Relaxed structures: Pm-3n Cr3Si(110) on Immm Rb2PtS2(011)

4 cells of Cr3Si(110) on 5 of Rb2PtS2(011), with [1-1-2] along [51-1]; the film is strained by +1.9% and −3.5% in the plane and +0.7% along its normal. The learned potential PET-MAD placed the film on the substrate, for up to three pairs of terminations. DFT then relaxed up to 6 Å on each side of the interface, with the rest of the substrate held and the rest of the film rigid, and the same atoms of each slab alone.

The interface (96 Cr, 20 Pt, 40 Rb, 40 S and 32 Si atoms), relaxed in r2SCAN+rVV10:
228
Lattice="-9.1037 -6.0955 0 9.1037 -6.0955 0 0 0 48" pbc="T T F"
Rb -0.003 -10.524 6.687
Rb -5.465 -4.429 6.687
Rb -1.823 -4.429 6.687
Rb 1.818 -4.429 6.687
Rb 5.46 -4.429 6.687
S -5.467 -7.806 7.192
S -1.826 -7.806 7.192
S 1.816 -7.806 7.192
S 5.457 -7.806 7.192
S -0.005 -1.711 7.192
Pt -7.289 -6.911 8.424
Pt -3.648 -6.911 8.424
Pt -0.006 -6.911 8.424
Pt 3.635 -6.911 8.424
Pt 7.277 -6.911 8.424
S -0.006 -12.067 9.632
S -5.468 -5.971 9.632
S -1.827 -5.971 9.632
S 1.815 -5.971 9.632
S 5.456 -5.971 9.632
Rb -1.824 -9.305 10.25
Rb 1.817 -9.305 10.25
Rb -3.645 -3.21 10.25
Rb -0.004 -3.21 10.25
Rb 3.638 -3.21 10.25
Rb -7.283 -6.228 12.453
Rb -3.642 -6.228 12.453
Rb 0 -6.228 12.453
Rb 3.642 -6.228 12.453
Rb 7.283 -6.228 12.453
S -3.641 -9.562 13.024
S 0 -9.562 13.024
S 3.642 -9.562 13.024
S -1.821 -3.466 13.024
S 1.821 -3.466 13.024
Pt -1.821 -8.652 14.251
Pt 1.821 -8.652 14.251
Pt -3.642 -2.557 14.251
Pt 0 -2.557 14.251
Pt 3.642 -2.557 14.251
S -3.642 -7.743 15.477
S 0 -7.743 15.477
S 3.642 -7.743 15.477
S -1.821 -1.647 15.477
S 1.821 -1.647 15.477
Rb 0 -11.077 16.049
Rb -5.462 -4.981 16.049
Rb -1.821 -4.981 16.049
Rb 1.821 -4.981 16.049
Rb 5.462 -4.981 16.049
Rb -5.462 -7.997 18.286
Rb -1.821 -7.997 18.286
Rb 1.821 -7.997 18.286
Rb 5.462 -7.997 18.286
Rb 0 -1.902 18.286
S -7.283 -5.236 18.857
S -3.642 -5.236 18.857
S 0 -5.236 18.857
S 3.641 -5.236 18.857
S 7.283 -5.236 18.857
Pt 0 -10.422 20.084
Pt -5.462 -4.326 20.084
Pt -1.821 -4.326 20.084
Pt 1.821 -4.326 20.084
Pt 5.462 -4.326 20.084
S -1.821 -9.512 21.31
S 1.821 -9.512 21.31
S -3.642 -3.417 21.31
S 0 -3.417 21.31
S 3.642 -3.417 21.31
Rb -7.283 -6.75 21.882
Rb -3.642 -6.751 21.882
Rb 0 -6.751 21.882
Rb 3.642 -6.75 21.882
Rb 7.283 -6.75 21.882
Rb 0.002 -9.821 24.057
Rb 3.644 -9.741 24.09
Rb -1.815 -3.722 24.058
Rb 1.836 -3.724 24.067
Rb 5.457 -3.726 24.068
S -5.455 -6.853 24.641
S 1.809 -6.937 24.613
S 5.484 -6.942 24.601
S -1.834 -6.944 24.679
S 0.031 -0.859 24.67
Pt 3.652 -6.346 26.003
Pt 7.29 -6.289 26.042
Pt 0.007 -6.274 26.059
Pt -7.255 -6.176 26.077
Pt -3.659 -6.173 26.082
Rb -1.888 -8.967 27.203
Rb 1.726 -8.951 27.224
Rb -3.534 -2.856 27.223
Rb 0.099 -2.883 27.206
Rb 3.662 -2.668 27.206
S 5.392 -5.603 27.435
S -5.459 -5.376 27.383
S -0.044 -11.744 27.534
S -1.775 -5.641 27.539
S 1.94 -5.597 27.462
Cr -7.866 -6.499 29.517
Cr -3.098 -6.495 29.515
Cr -0.802 -10.917 29.595
Cr 1.404 -6.508 29.57
Cr 5.829 -6.502 29.567
Cr 3.587 -4.895 29.552
Cr -5.476 -4.831 29.587
Cr -1.06 -4.817 29.6
Cr -4.346 -8.728 30.459
Cr -2.054 -8.713 30.474
Cr 0.221 -8.705 30.484
Cr 2.486 -8.712 30.493
Cr 4.749 -8.711 30.492
Cr -2.09 -2.61 30.485
Cr 0.183 -2.617 30.477
Cr 2.475 -2.632 30.459
Cr 1.355 -11.002 30.949
Cr -5.484 -6.451 30.944
Cr 1.311 -4.905 30.941
Cr 5.916 -4.904 30.933
Cr -0.931 -6.427 30.977
Cr 3.614 -6.426 30.967
Cr 8.167 -6.426 30.971
Cr -3.22 -4.907 30.95
Si -3.212 -7.158 31.924
Si 3.617 -4.178 31.935
Si 1.344 -1.061 31.925
Si -0.927 -10.271 31.957
Si 1.343 -7.151 31.96
Si 5.892 -7.149 31.958
Si -5.486 -4.191 31.959
Si -0.943 -4.175 31.961
Cr -3.21 -9.51 32.723
Cr 1.347 -9.514 32.728
Cr -5.486 -7.922 32.729
Cr -0.934 -7.919 32.734
Cr 3.618 -7.925 32.738
Cr -3.216 -3.417 32.728
Cr 1.34 -3.414 32.724
Cr -0.936 -1.823 32.734
Cr 0.209 -11.769 33.516
Cr -6.63 -5.678 33.516
Cr -4.342 -5.678 33.516
Cr -2.079 -5.674 33.516
Cr 0.205 -5.665 33.525
Cr 2.481 -5.662 33.52
Cr 4.754 -5.662 33.519
Cr 7.03 -5.664 33.524
Cr -0.934 -9.459 34.304
Cr 3.618 -9.457 34.305
Cr -3.211 -7.978 34.294
Cr 1.341 -7.978 34.305
Cr 5.895 -7.977 34.305
Cr -0.935 -3.362 34.305
Cr 3.618 -3.363 34.296
Cr 1.342 -1.881 34.294
Si 1.342 -10.242 35.12
Si -5.486 -7.193 35.119
Si -0.934 -7.193 35.119
Si 3.618 -7.193 35.119
Si -3.21 -4.146 35.12
Si 1.341 -4.146 35.12
Si 5.893 -4.146 35.12
Si -0.934 -1.098 35.119
Cr -0.934 -10.995 35.917
Cr -7.762 -6.441 35.917
Cr -3.21 -6.441 35.917
Cr 1.341 -6.441 35.917
Cr 5.893 -6.441 35.917
Cr -5.486 -4.899 35.917
Cr -0.934 -4.899 35.917
Cr 3.618 -4.899 35.917
Cr -4.346 -8.718 36.698
Cr -2.074 -8.717 36.697
Cr 0.206 -8.718 36.698
Cr 2.478 -8.717 36.697
Cr 4.757 -8.718 36.698
Cr -2.074 -2.622 36.697
Cr 0.206 -2.622 36.698
Cr 2.478 -2.622 36.697
Cr 1.342 -10.996 37.49
Cr -5.487 -6.436 37.489
Cr -0.935 -6.436 37.489
Cr 3.617 -6.436 37.489
Cr 8.169 -6.436 37.489
Cr -3.21 -4.901 37.49
Cr 1.342 -4.901 37.49
Cr 5.894 -4.901 37.49
Si -0.933 -10.238 38.281
Si -3.21 -7.193 38.281
Si 1.342 -7.193 38.281
Si 5.894 -7.193 38.281
Si -5.485 -4.142 38.281
Si -0.933 -4.142 38.281
Si 3.619 -4.142 38.281
Si 1.342 -1.098 38.281
Cr -3.21 -9.433 39.099
Cr 1.342 -9.433 39.099
Cr -5.485 -7.997 39.099
Cr -0.934 -7.997 39.099
Cr 3.618 -7.997 39.099
Cr -3.21 -3.337 39.099
Cr 1.342 -3.337 39.099
Cr -0.934 -1.902 39.099
Cr 0.207 -11.761 39.833
Cr -6.626 -5.667 39.832
Cr -4.345 -5.665 39.833
Cr -2.074 -5.667 39.832
Cr 0.207 -5.665 39.833
Cr 2.478 -5.667 39.832
Cr 4.759 -5.665 39.833
Cr 7.03 -5.667 39.832
Cr -0.931 -9.548 40.697
Cr 3.62 -9.548 40.697
Cr -3.208 -7.877 40.693
Cr 1.344 -7.877 40.693
Cr 5.896 -7.877 40.693
Cr -0.931 -3.453 40.697
Cr 3.62 -3.453 40.697
Cr 1.344 -1.782 40.693
Si 1.345 -10.245 41.379
Si -5.482 -7.181 41.378
Si -0.931 -7.181 41.378
Si 3.621 -7.181 41.378
Si -3.207 -4.15 41.379
Si 1.345 -4.15 41.379
Si 5.896 -4.15 41.379
Si -0.931 -1.086 41.378

The strained slab of Pm-3n Cr3Si(110) alone (96 Cr and 32 Si atoms), relaxed in r2SCAN+rVV10:
128
Lattice="-9.1037 -6.0955 0 9.1037 -6.0955 0 0 0 25.6" pbc="T T F"
Cr -0.914 -10.895 6.903
Cr -7.748 -6.526 6.902
Cr -3.203 -6.512 6.901
Cr 1.335 -6.524 6.901
Cr 5.892 -6.542 6.904
Cr -5.472 -4.815 6.902
Cr -0.933 -4.82 6.902
Cr 3.601 -4.793 6.905
Cr -4.333 -8.721 7.727
Cr -2.074 -8.72 7.727
Cr 0.215 -8.718 7.729
Cr 2.483 -8.713 7.726
Cr 4.76 -8.71 7.729
Cr -2.065 -2.614 7.729
Cr 0.209 -2.618 7.727
Cr 2.48 -2.624 7.729
Cr 1.349 -11.022 8.242
Cr -5.478 -6.409 8.245
Cr -0.931 -6.411 8.248
Cr 3.621 -6.405 8.241
Cr 8.177 -6.408 8.242
Cr -3.204 -4.924 8.247
Cr 1.343 -4.926 8.242
Cr 5.899 -4.93 8.237
Si -0.928 -10.255 9.239
Si -3.205 -7.177 9.237
Si 1.347 -7.175 9.238
Si 5.899 -7.174 9.242
Si -5.481 -4.157 9.236
Si -0.93 -4.158 9.237
Si 3.623 -4.158 9.24
Si 1.349 -1.08 9.237
Cr -3.204 -9.519 10.003
Cr 1.348 -9.516 10.004
Cr -5.479 -7.914 10.004
Cr -0.93 -7.915 10.004
Cr 3.622 -7.911 10.002
Cr -3.205 -3.42 10.005
Cr 1.345 -3.421 10.005
Cr -0.928 -1.816 10.003
Cr 0.211 -11.763 10.795
Cr -6.617 -5.667 10.794
Cr -4.343 -5.667 10.793
Cr -2.067 -5.667 10.793
Cr 0.208 -5.667 10.794
Cr 2.484 -5.667 10.795
Cr 4.76 -5.666 10.796
Cr 7.038 -5.667 10.796
Cr -0.928 -9.454 11.583
Cr 3.623 -9.453 11.582
Cr -3.205 -7.977 11.582
Cr 1.347 -7.976 11.582
Cr 5.899 -7.976 11.584
Cr -0.929 -3.358 11.583
Cr 3.623 -3.358 11.583
Cr 1.348 -1.881 11.583
Si 1.347 -10.239 12.398
Si -5.48 -7.191 12.397
Si -0.928 -7.191 12.397
Si 3.623 -7.191 12.397
Si -3.205 -4.144 12.398
Si 1.347 -4.144 12.398
Si 5.899 -4.144 12.398
Si -0.928 -1.095 12.397
Cr -0.929 -10.992 13.195
Cr -7.757 -6.438 13.195
Cr -3.205 -6.438 13.195
Cr 1.347 -6.438 13.195
Cr 5.899 -6.438 13.195
Cr -5.481 -4.897 13.195
Cr -0.929 -4.897 13.195
Cr 3.623 -4.897 13.195
Cr -4.341 -8.715 13.976
Cr -2.068 -8.714 13.975
Cr 0.211 -8.715 13.976
Cr 2.484 -8.714 13.975
Cr 4.763 -8.715 13.976
Cr -2.068 -2.619 13.975
Cr 0.211 -2.619 13.976
Cr 2.484 -2.619 13.975
Cr 1.348 -10.994 14.768
Cr -5.481 -6.433 14.767
Cr -0.929 -6.433 14.767
Cr 3.623 -6.433 14.767
Cr 8.175 -6.433 14.767
Cr -3.204 -4.898 14.768
Cr 1.347 -4.898 14.768
Cr 5.899 -4.898 14.768
Si -0.928 -10.235 15.559
Si -3.204 -7.191 15.559
Si 1.348 -7.191 15.559
Si 5.899 -7.191 15.559
Si -5.48 -4.14 15.559
Si -0.928 -4.14 15.559
Si 3.624 -4.14 15.559
Si 1.348 -1.095 15.559
Cr -3.205 -9.43 16.377
Cr 1.347 -9.43 16.377
Cr -5.48 -7.995 16.377
Cr -0.928 -7.995 16.377
Cr 3.624 -7.995 16.377
Cr -3.205 -3.335 16.377
Cr 1.347 -3.335 16.377
Cr -0.928 -1.899 16.377
Cr 0.213 -11.758 17.11
Cr -6.621 -5.664 17.11
Cr -4.339 -5.663 17.11
Cr -2.069 -5.664 17.11
Cr 0.213 -5.663 17.11
Cr 2.483 -5.664 17.11
Cr 4.765 -5.663 17.11
Cr 7.035 -5.664 17.11
Cr -0.926 -9.546 17.975
Cr 3.626 -9.546 17.975
Cr -3.203 -7.875 17.971
Cr 1.349 -7.875 17.971
Cr 5.901 -7.875 17.971
Cr -0.926 -3.45 17.975
Cr 3.626 -3.45 17.975
Cr 1.349 -1.779 17.971
Si 1.35 -10.242 18.657
Si -5.477 -7.179 18.656
Si -0.925 -7.179 18.656
Si 3.627 -7.179 18.656
Si -3.202 -4.147 18.657
Si 1.35 -4.147 18.657
Si 5.902 -4.147 18.657
Si -0.925 -1.083 18.656

The interface (96 Cr, 20 Pt, 40 Rb, 40 S and 32 Si atoms), relaxed in r2SCAN+rVV10:
228
Lattice="-9.1037 -6.0955 0 9.1037 -6.0955 0 0 0 50.4" pbc="T T F"
Rb -0.003 -10.524 7.602
Rb -5.465 -4.429 7.602
Rb -1.823 -4.429 7.602
Rb 1.818 -4.429 7.602
Rb 5.46 -4.429 7.602
S -5.467 -7.806 8.107
S -1.826 -7.806 8.107
S 1.816 -7.806 8.107
S 5.457 -7.806 8.107
S -0.005 -1.711 8.107
Pt -7.289 -6.911 9.339
Pt -3.648 -6.911 9.339
Pt -0.006 -6.911 9.339
Pt 3.635 -6.911 9.339
Pt 7.277 -6.911 9.339
S -0.006 -12.067 10.547
S -5.468 -5.971 10.547
S -1.827 -5.971 10.547
S 1.815 -5.971 10.547
S 5.456 -5.971 10.547
Rb -1.824 -9.305 11.165
Rb 1.817 -9.305 11.165
Rb -3.645 -3.21 11.165
Rb -0.004 -3.21 11.165
Rb 3.638 -3.21 11.165
Rb -7.283 -6.228 13.367
Rb -3.642 -6.228 13.367
Rb 0 -6.228 13.367
Rb 3.642 -6.228 13.367
Rb 7.283 -6.228 13.367
S -3.641 -9.562 13.939
S 0 -9.562 13.939
S 3.642 -9.562 13.939
S -1.821 -3.466 13.939
S 1.821 -3.466 13.939
Pt -1.821 -8.652 15.165
Pt 1.821 -8.652 15.165
Pt -3.642 -2.557 15.165
Pt 0 -2.557 15.165
Pt 3.642 -2.557 15.165
S -3.642 -7.743 16.392
S 0 -7.743 16.392
S 3.642 -7.743 16.392
S -1.821 -1.647 16.392
S 1.821 -1.647 16.392
Rb 0 -11.077 16.963
Rb -5.462 -4.981 16.963
Rb -1.821 -4.981 16.963
Rb 1.821 -4.981 16.963
Rb 5.462 -4.981 16.963
Rb -5.462 -7.997 19.2
Rb -1.821 -7.997 19.2
Rb 1.821 -7.997 19.2
Rb 5.462 -7.997 19.2
Rb 0 -1.902 19.2
S -7.283 -5.236 19.772
S -3.642 -5.236 19.772
S 0 -5.236 19.772
S 3.641 -5.236 19.772
S 7.283 -5.236 19.772
Pt 0 -10.422 20.998
Pt -5.462 -4.326 20.998
Pt -1.821 -4.326 20.998
Pt 1.821 -4.326 20.998
Pt 5.462 -4.326 20.998
S -1.821 -9.512 22.225
S 1.821 -9.512 22.225
S -3.642 -3.417 22.225
S 0 -3.417 22.225
S 3.642 -3.417 22.225
Rb -7.283 -6.75 22.796
Rb -3.642 -6.751 22.796
Rb 0 -6.751 22.796
Rb 3.642 -6.75 22.796
Rb 7.283 -6.75 22.796
Rb 0.023 -9.761 25.026
Rb 3.615 -9.761 25.025
Rb -1.86 -3.695 25.035
Rb 1.819 -3.709 24.991
Rb 5.498 -3.695 25.035
S -5.449 -7.045 25.405
S -0.021 -0.948 25.406
S -1.701 -6.965 25.603
S 5.336 -6.965 25.606
S 1.818 -6.856 25.785
Pt -7.286 -6.244 26.682
Pt -3.643 -6.172 26.72
Pt 7.278 -6.17 26.722
Pt -0.015 -6.083 27.07
Pt 3.65 -6.083 27.073
S -0.002 -11.487 27.939
S -5.467 -5.393 27.937
S -2.031 -5.306 28.239
S 5.664 -5.306 28.241
Rb 0.038 -2.592 28.284
Rb 3.599 -2.593 28.285
S 1.815 -5.247 28.376
Rb -1.943 -8.613 28.484
Rb -3.528 -2.517 28.487
Rb 1.818 -8.645 28.583
Si -5.073 -5.891 30.197
Si 8.69 -5.894 30.198
Si -0.45 -6.048 30.342
Si 4.067 -6.048 30.343
Cr -2.727 -5.448 30.817
Cr 1.809 -5.437 30.81
Cr 6.345 -5.447 30.815
Cr -7.295 -5.351 31.058
Cr -0.484 -3.699 31.129
Cr 4.098 -3.699 31.128
Cr -0.424 -9.764 31.186
Cr -5.062 -3.668 31.187
Cr -6.125 -7.47 31.848
Cr -3.932 -7.474 31.817
Cr -1.557 -1.379 31.817
Cr 0.638 -1.376 31.849
Cr -1.603 -7.521 31.878
Cr 0.657 -7.52 31.894
Cr 2.957 -7.52 31.894
Cr 5.218 -7.522 31.879
Cr -2.758 -9.786 32.331
Cr -2.731 -3.69 32.333
Cr 1.808 -3.674 32.309
Cr 1.808 -9.789 32.46
Cr -0.495 -11.249 32.57
Cr -4.994 -5.154 32.57
Cr -0.457 -5.15 32.562
Cr 4.073 -5.15 32.563
Si -2.732 -5.937 33.342
Si 1.808 -5.923 33.348
Si 6.348 -5.937 33.342
Si -0.486 -9.021 33.449
Si 4.1 -9.021 33.449
Si -7.296 -5.962 33.408
Si -0.464 -2.916 33.401
Si 4.079 -2.916 33.401
Cr -2.758 -8.285 34.151
Cr 1.807 -8.27 34.182
Cr -5.016 -6.72 34.21
Cr -0.469 -6.718 34.211
Cr 4.084 -6.718 34.211
Cr -2.731 -2.189 34.151
Cr 1.807 -2.2 34.152
Cr -0.474 -0.625 34.21
Cr -1.628 -10.553 34.98
Cr 0.68 -10.548 34.984
Cr -6.169 -4.453 34.984
Cr -3.861 -4.458 34.98
Cr -1.617 -4.448 34.974
Cr 0.682 -4.447 34.974
Cr 2.933 -4.447 34.974
Cr 5.232 -4.448 34.974
Cr -2.745 -6.769 35.738
Cr 1.807 -6.765 35.746
Cr 6.36 -6.769 35.738
Cr -5.02 -8.253 35.753
Cr -0.472 -8.25 35.768
Cr 4.087 -8.25 35.769
Cr -7.296 -6.773 35.753
Cr -0.469 -2.158 35.753
Si -2.745 -9.029 36.575
Si 1.807 -9.029 36.575
Si -5.02 -5.981 36.574
Si -0.468 -5.981 36.574
Si 4.084 -5.981 36.574
Si 8.635 -5.981 36.574
Si -2.745 -2.933 36.575
Si 1.807 -2.933 36.575
Cr -0.469 -9.782 37.372
Cr -7.297 -5.228 37.372
Cr -2.745 -5.228 37.372
Cr 1.807 -5.228 37.372
Cr 6.359 -5.228 37.372
Cr -5.02 -3.687 37.372
Cr -0.469 -3.687 37.372
Cr 4.083 -3.687 37.372
Cr -6.155 -7.507 38.159
Cr -3.886 -7.507 38.159
Cr -1.603 -7.507 38.159
Cr 0.665 -7.507 38.159
Cr 2.949 -7.507 38.159
Cr 5.217 -7.507 38.159
Cr -1.603 -1.411 38.159
Cr 0.665 -1.412 38.159
Cr -2.744 -9.797 38.92
Cr 1.808 -9.797 38.92
Cr -2.744 -3.701 38.92
Cr 1.808 -3.701 38.92
Cr -0.469 -11.333 38.96
Cr -5.021 -5.237 38.96
Cr -0.469 -5.237 38.96
Cr 4.083 -5.237 38.96
Si -0.468 -9.017 39.718
Si 4.084 -9.017 39.718
Si -7.297 -5.988 39.704
Si -2.745 -5.988 39.704
Si 1.807 -5.988 39.704
Si 6.359 -5.988 39.704
Si -0.468 -2.922 39.718
Si 4.084 -2.922 39.718
Cr -2.745 -8.216 40.583
Cr 1.806 -8.216 40.583
Cr -2.745 -2.121 40.583
Cr 1.806 -2.121 40.583
Cr -5.02 -6.761 40.687
Cr -0.468 -6.761 40.687
Cr 4.083 -6.761 40.687
Cr -0.469 -0.666 40.687
Cr -1.632 -10.546 41.246
Cr 0.693 -10.549 41.25
Cr -6.184 -4.451 41.246
Cr -3.858 -4.453 41.25
Cr -1.632 -4.45 41.246
Cr 0.693 -4.453 41.25
Cr 2.92 -4.45 41.246
Cr 5.245 -4.453 41.25
Cr -7.299 -6.738 42.017
Cr -2.747 -6.738 42.017
Cr 1.805 -6.738 42.017
Cr 6.357 -6.738 42.017
Cr -5.019 -8.487 42.113
Cr -0.467 -8.487 42.113
Cr 4.084 -8.487 42.113
Cr -0.467 -2.392 42.113
Si -2.742 -9.068 42.89
Si 1.809 -9.068 42.89
Si -2.742 -2.973 42.89
Si 1.809 -2.973 42.89

The strained slab of Pm-3n Cr3Si(110) alone (96 Cr and 32 Si atoms), relaxed in r2SCAN+rVV10:
128
Lattice="-9.1037 -6.0955 0 9.1037 -6.0955 0 0 0 25.92" pbc="T T F"
Si -5.025 -5.981 6.635
Si -0.473 -5.981 6.635
Si 4.079 -5.981 6.635
Si 8.63 -5.981 6.635
Cr -0.474 -9.739 7.444
Cr -7.301 -5.387 7.379
Cr -2.749 -5.387 7.379
Cr 1.803 -5.387 7.379
Cr 6.355 -5.387 7.379
Cr -5.025 -3.644 7.444
Cr -0.474 -3.644 7.444
Cr 4.078 -3.644 7.444
Cr -6.138 -7.477 8.256
Cr -3.913 -7.477 8.256
Cr -1.586 -7.477 8.256
Cr 0.639 -7.477 8.256
Cr 2.966 -7.477 8.256
Cr 5.191 -7.477 8.256
Cr -1.586 -1.381 8.256
Cr 0.639 -1.382 8.256
Cr -2.749 -9.786 8.782
Cr 1.802 -9.786 8.782
Cr -2.749 -3.69 8.782
Cr 1.803 -3.69 8.782
Cr -0.473 -11.227 8.925
Cr -5.025 -5.131 8.925
Cr -0.474 -5.131 8.925
Cr 4.078 -5.131 8.925
Si -0.474 -9.011 9.792
Si 4.078 -9.011 9.792
Si -7.301 -5.941 9.775
Si -2.749 -5.94 9.775
Si 1.803 -5.941 9.775
Si 6.354 -5.941 9.775
Si -0.474 -2.915 9.792
Si 4.078 -2.915 9.792
Cr -2.749 -8.269 10.558
Cr 1.802 -8.269 10.558
Cr -5.025 -6.704 10.589
Cr -0.473 -6.704 10.589
Cr 4.078 -6.704 10.589
Cr -2.749 -2.174 10.558
Cr 1.802 -2.174 10.558
Cr -0.473 -0.609 10.589
Cr -1.621 -10.533 11.361
Cr 0.674 -10.533 11.361
Cr -6.173 -4.437 11.361
Cr -3.878 -4.437 11.361
Cr -1.621 -4.437 11.361
Cr 0.674 -4.437 11.361
Cr 2.931 -4.437 11.361
Cr 5.226 -4.437 11.361
Cr -5.025 -8.238 12.145
Cr -0.473 -8.238 12.145
Cr 4.079 -8.238 12.145
Cr -7.301 -6.754 12.142
Cr -2.749 -6.754 12.142
Cr 1.803 -6.754 12.142
Cr 6.354 -6.754 12.142
Cr -0.473 -2.143 12.145
Si -2.75 -9.014 12.96
Si 1.802 -9.014 12.96
Si -5.025 -5.965 12.959
Si -0.473 -5.965 12.959
Si 4.079 -5.965 12.959
Si 8.631 -5.965 12.959
Si -2.75 -2.918 12.96
Si 1.802 -2.918 12.96
Cr -0.473 -9.767 13.757
Cr -7.302 -5.213 13.757
Cr -2.75 -5.213 13.757
Cr 1.802 -5.213 13.757
Cr 6.354 -5.213 13.757
Cr -5.025 -3.672 13.757
Cr -0.473 -3.672 13.757
Cr 4.079 -3.672 13.757
Cr -6.159 -7.492 14.544
Cr -3.891 -7.492 14.544
Cr -1.608 -7.492 14.544
Cr 0.661 -7.492 14.544
Cr 2.944 -7.492 14.544
Cr 5.213 -7.492 14.544
Cr -1.608 -1.396 14.544
Cr 0.661 -1.397 14.544
Cr -0.474 -11.318 15.345
Cr -2.749 -9.782 15.305
Cr 1.803 -9.782 15.305
Cr -5.026 -5.222 15.345
Cr -0.474 -5.222 15.345
Cr 4.078 -5.222 15.345
Cr -2.749 -3.686 15.305
Cr 1.803 -3.686 15.305
Si -0.473 -9.002 16.103
Si 4.079 -9.002 16.103
Si -7.302 -5.973 16.089
Si -2.75 -5.973 16.089
Si 1.802 -5.973 16.089
Si 6.354 -5.973 16.089
Si -0.473 -2.906 16.103
Si 4.079 -2.906 16.103
Cr -2.75 -8.201 16.968
Cr 1.802 -8.201 16.968
Cr -2.75 -2.106 16.968
Cr 1.802 -2.106 16.968
Cr -5.025 -6.746 17.072
Cr -0.473 -6.746 17.072
Cr 4.079 -6.746 17.072
Cr -0.473 -0.651 17.072
Cr -1.637 -10.531 17.631
Cr 0.689 -10.533 17.635
Cr -6.189 -4.435 17.631
Cr -3.863 -4.438 17.635
Cr -1.637 -4.435 17.631
Cr 0.689 -4.438 17.635
Cr 2.915 -4.435 17.631
Cr 5.241 -4.438 17.635
Cr -7.304 -6.723 18.402
Cr -2.752 -6.723 18.402
Cr 1.8 -6.723 18.402
Cr 6.352 -6.723 18.402
Cr -5.024 -8.472 18.498
Cr -0.472 -8.472 18.498
Cr 4.08 -8.472 18.498
Cr -0.472 -2.376 18.498
Si -2.747 -9.053 19.275
Si 1.805 -9.053 19.275
Si -2.747 -2.958 19.275
Si 1.805 -2.958 19.275
